Relaxed surfaces of NiPtSeSiP2 (Pca21)

Miller indices refer to the conventional cell with roughly a = 5.7 Å, b = 11.4 Å, c = 5.7 Å. A slab's termination, or an adsorbate's site, needn't be the most stable one. Unless it was free, the lattice is the bulk crystal's, which may come from another functional.

A (010) slab (4 Ni, 8 P, 4 Pt, 4 Se and 4 Si atoms), relaxed in r2SCAN+rVV10:
24
Lattice="5.6882 0 0 0 5.7095 0 0 0 24.1288" pbc="T T F"
Se 4.979 0.634 6.976
Se 2.135 2.22 6.976
Ni 2.889 0.038 7.917
Ni 0.045 2.817 7.917
Si 3.514 3.519 8.387
Si 0.669 5.045 8.387
P 3.436 0.585 9.973
P 0.592 2.27 9.973
Pt 5.656 0.004 10.606
Pt 2.812 2.85 10.606
P 5.021 3.503 11.235
P 2.177 5.061 11.235
P 5.021 0.649 12.894
P 2.177 2.206 12.894
Pt 5.656 2.859 13.523
Pt 2.812 5.705 13.523
P 3.436 3.439 14.155
P 0.592 5.125 14.155
Si 3.514 0.665 15.742
Si 0.669 2.19 15.742
Ni 2.889 2.892 16.212
Ni 0.045 5.672 16.212
Se 4.979 3.489 17.152
Se 2.135 5.075 17.152

A (010) slab with CO added as an adsorbate (1 C, 8 Ni, 1 O, 16 P, 8 Pt, 8 Se and 8 Si atoms), relaxed in r2SCAN+rVV10 with the first 24 atoms held:
50
Lattice="5.6882 5.7095 0 -5.6882 5.7095 0 0 0 24.1288" pbc="T T F"
Se 2.135 2.22 5.726
Se -0.709 6.344 5.726
Se 4.979 6.344 5.726
Se 2.135 7.93 5.726
Ni 0.045 2.817 6.667
Ni -2.799 5.747 6.667
Ni 2.889 5.747 6.667
Ni 0.045 8.527 6.667
Si -2.175 3.519 7.137
Si -5.019 5.045 7.137
Si 0.669 5.045 7.137
Si -2.175 9.229 7.137
P 0.592 2.27 8.723
P -2.252 6.294 8.723
P 3.436 6.294 8.723
P 0.592 7.98 8.723
Pt 2.812 2.85 9.356
Pt -0.032 5.714 9.356
Pt 5.656 5.714 9.356
Pt 2.812 8.56 9.356
P -0.667 3.503 9.985
P -3.511 5.061 9.985
P 2.177 5.061 9.985
P -0.667 9.213 9.985
P 2.174 2.215 11.634
P -0.678 6.366 11.641
P 5.027 6.37 11.629
P 2.177 7.934 11.635
Pt 2.816 5.714 12.233
Pt -0.034 2.884 12.273
Pt -2.891 5.7 12.31
Pt -0.038 8.587 12.25
P 3.429 3.455 12.915
P 0.606 5.13 12.875
P 0.564 10.835 12.912
P -2.258 3.43 12.954
Si -2.085 6.496 14.431
Si 3.53 6.255 14.455
Si 0.604 7.893 14.468
Si 0.595 2.292 14.553
Ni 0.029 5.704 14.937
Ni 0.041 0.079 14.968
Ni 2.867 2.895 14.962
Ni 2.876 8.465 15.021
Se 2.1 4.983 15.821
Se -0.762 3.666 15.931
Se -0.56 9.298 15.916
Se -3.652 6.592 16.202
C 2.408 8.12 16.71
O 2.186 7.937 17.81

A (010) slab (8 Ni, 16 P, 8 Pt, 8 Se and 8 Si atoms), relaxed in r2SCAN+rVV10 with the first 24 atoms held:
48
Lattice="5.6882 5.7095 0 -5.6882 5.7095 0 0 0 24.1288" pbc="T T F"
Se 2.135 2.22 5.726
Se -0.709 6.344 5.726
Se 4.979 6.344 5.726
Se 2.135 7.93 5.726
Ni 0.045 2.817 6.667
Ni -2.799 5.747 6.667
Ni 2.889 5.747 6.667
Ni 0.045 8.527 6.667
Si -2.175 3.519 7.137
Si -5.019 5.045 7.137
Si 0.669 5.045 7.137
Si -2.175 9.229 7.137
P 0.592 2.27 8.723
P -2.252 6.294 8.723
P 3.436 6.294 8.723
P 0.592 7.98 8.723
Pt 2.812 2.85 9.356
Pt -0.032 5.714 9.356
Pt 5.656 5.714 9.356
Pt 2.812 8.56 9.356
P -0.667 3.503 9.985
P -3.511 5.061 9.985
P 2.177 5.061 9.985
P -0.667 9.213 9.985
P 2.178 2.218 11.637
P -0.679 6.362 11.644
P 5.028 6.368 11.622
P 2.169 7.926 11.634
Pt 2.82 5.708 12.237
Pt -0.042 8.582 12.249
Pt -0.03 2.879 12.282
Pt -2.897 5.7 12.312
P -2.258 3.447 12.9
P 3.433 3.457 12.93
P 0.608 5.131 12.891
P 0.556 10.832 12.915
Si -2.075 6.502 14.438
Si 0.68 7.877 14.444
Si 3.531 6.273 14.451
Si 0.595 2.298 14.58
Ni 2.924 8.445 14.898
Ni 0.073 0.075 14.966
Ni 2.885 2.901 14.976
Ni 0.039 5.688 14.955
Se -0.839 3.623 15.942
Se 2.137 5.022 15.867
Se -0.387 9.273 15.948
Se -3.643 6.634 16.224

A (010) slab (8 Ni, 16 P, 8 Pt, 8 Se and 8 Si atoms), relaxed in HSE06+D4 with the first 24 atoms held:
48
Lattice="5.6882 5.7095 0 -5.6882 5.7095 0 0 0 24.1288" pbc="T T F"
Se 2.135 2.22 5.726
Se -0.709 6.344 5.726
Se 4.979 6.344 5.726
Se 2.135 7.93 5.726
Ni 0.045 2.817 6.667
Ni -2.799 5.747 6.667
Ni 2.889 5.747 6.667
Ni 0.045 8.527 6.667
Si -2.175 3.519 7.137
Si -5.019 5.045 7.137
Si 0.669 5.045 7.137
Si -2.175 9.229 7.137
P 0.592 2.27 8.723
P -2.252 6.294 8.723
P 3.436 6.294 8.723
P 0.592 7.98 8.723
Pt 2.812 2.85 9.356
Pt -0.032 5.714 9.356
Pt 5.656 5.714 9.356
Pt 2.812 8.56 9.356
P -0.667 3.503 9.985
P -3.511 5.061 9.985
P 2.177 5.061 9.985
P -0.667 9.213 9.985
P 2.184 2.201 11.61
P -0.66 6.364 11.61
P 5.028 6.364 11.61
P 2.184 7.91 11.61
Pt -0.021 2.858 12.223
Pt -2.865 5.706 12.223
Pt 2.823 5.706 12.223
Pt -0.021 8.568 12.223
P -2.232 3.44 12.855
P -5.076 5.125 12.855
P 0.613 5.125 12.855
P -2.232 9.149 12.855
Si 0.681 2.176 14.4
Si -2.164 6.389 14.4
Si 3.525 6.389 14.4
Si 0.681 7.885 14.4
Ni -2.805 2.893 14.9
Ni -5.649 5.672 14.9
Ni 0.04 5.672 14.9
Ni -2.805 8.602 14.9
Se -0.716 3.49 15.775
Se -3.56 5.074 15.775
Se 2.128 5.074 15.775
Se -0.716 9.2 15.775

A (010) slab with CO added as an adsorbate (1 C, 8 Ni, 1 O, 16 P, 8 Pt, 8 Se and 8 Si atoms), relaxed in HSE06+D4 with the first 24 atoms held:
50
Lattice="5.6882 5.7095 0 -5.6882 5.7095 0 0 0 24.1288" pbc="T T F"
Se 2.135 2.22 5.726
Se -0.709 6.344 5.726
Se 4.979 6.344 5.726
Se 2.135 7.93 5.726
Ni 0.045 2.817 6.667
Ni -2.799 5.747 6.667
Ni 2.889 5.747 6.667
Ni 0.045 8.527 6.667
Si -2.175 3.519 7.137
Si -5.019 5.045 7.137
Si 0.669 5.045 7.137
Si -2.175 9.229 7.137
P 0.592 2.27 8.723
P -2.252 6.294 8.723
P 3.436 6.294 8.723
P 0.592 7.98 8.723
Pt 2.812 2.85 9.356
Pt -0.032 5.714 9.356
Pt 5.656 5.714 9.356
Pt 2.812 8.56 9.356
P -0.667 3.503 9.985
P -3.511 5.061 9.985
P 2.177 5.061 9.985
P -0.667 9.213 9.985
P -0.657 0.674 11.592
P 2.184 2.212 11.599
P -0.675 6.374 11.611
P 2.187 7.934 11.598
Pt -0.018 2.887 12.231
Pt 2.826 5.717 12.181
Pt -0.028 8.59 12.205
Pt -2.886 5.699 12.266
P 0.63 5.133 12.821
P -2.238 3.43 12.899
P -2.24 9.169 12.856
P 0.57 10.835 12.853
Si -2.054 6.526 14.341
Si 3.559 6.242 14.356
Si 0.642 7.882 14.381
Si 0.648 2.298 14.476
Ni 0.08 0.08 14.91
Ni 0.053 5.697 14.877
Ni -2.79 8.604 14.896
Ni 2.906 8.47 14.953
Se 2.125 4.981 15.713
Se -0.73 3.636 15.848
Se -0.506 9.261 15.842
Se -3.609 6.62 16.112
C 2.446 8.089 16.65
O 2.246 7.896 17.743
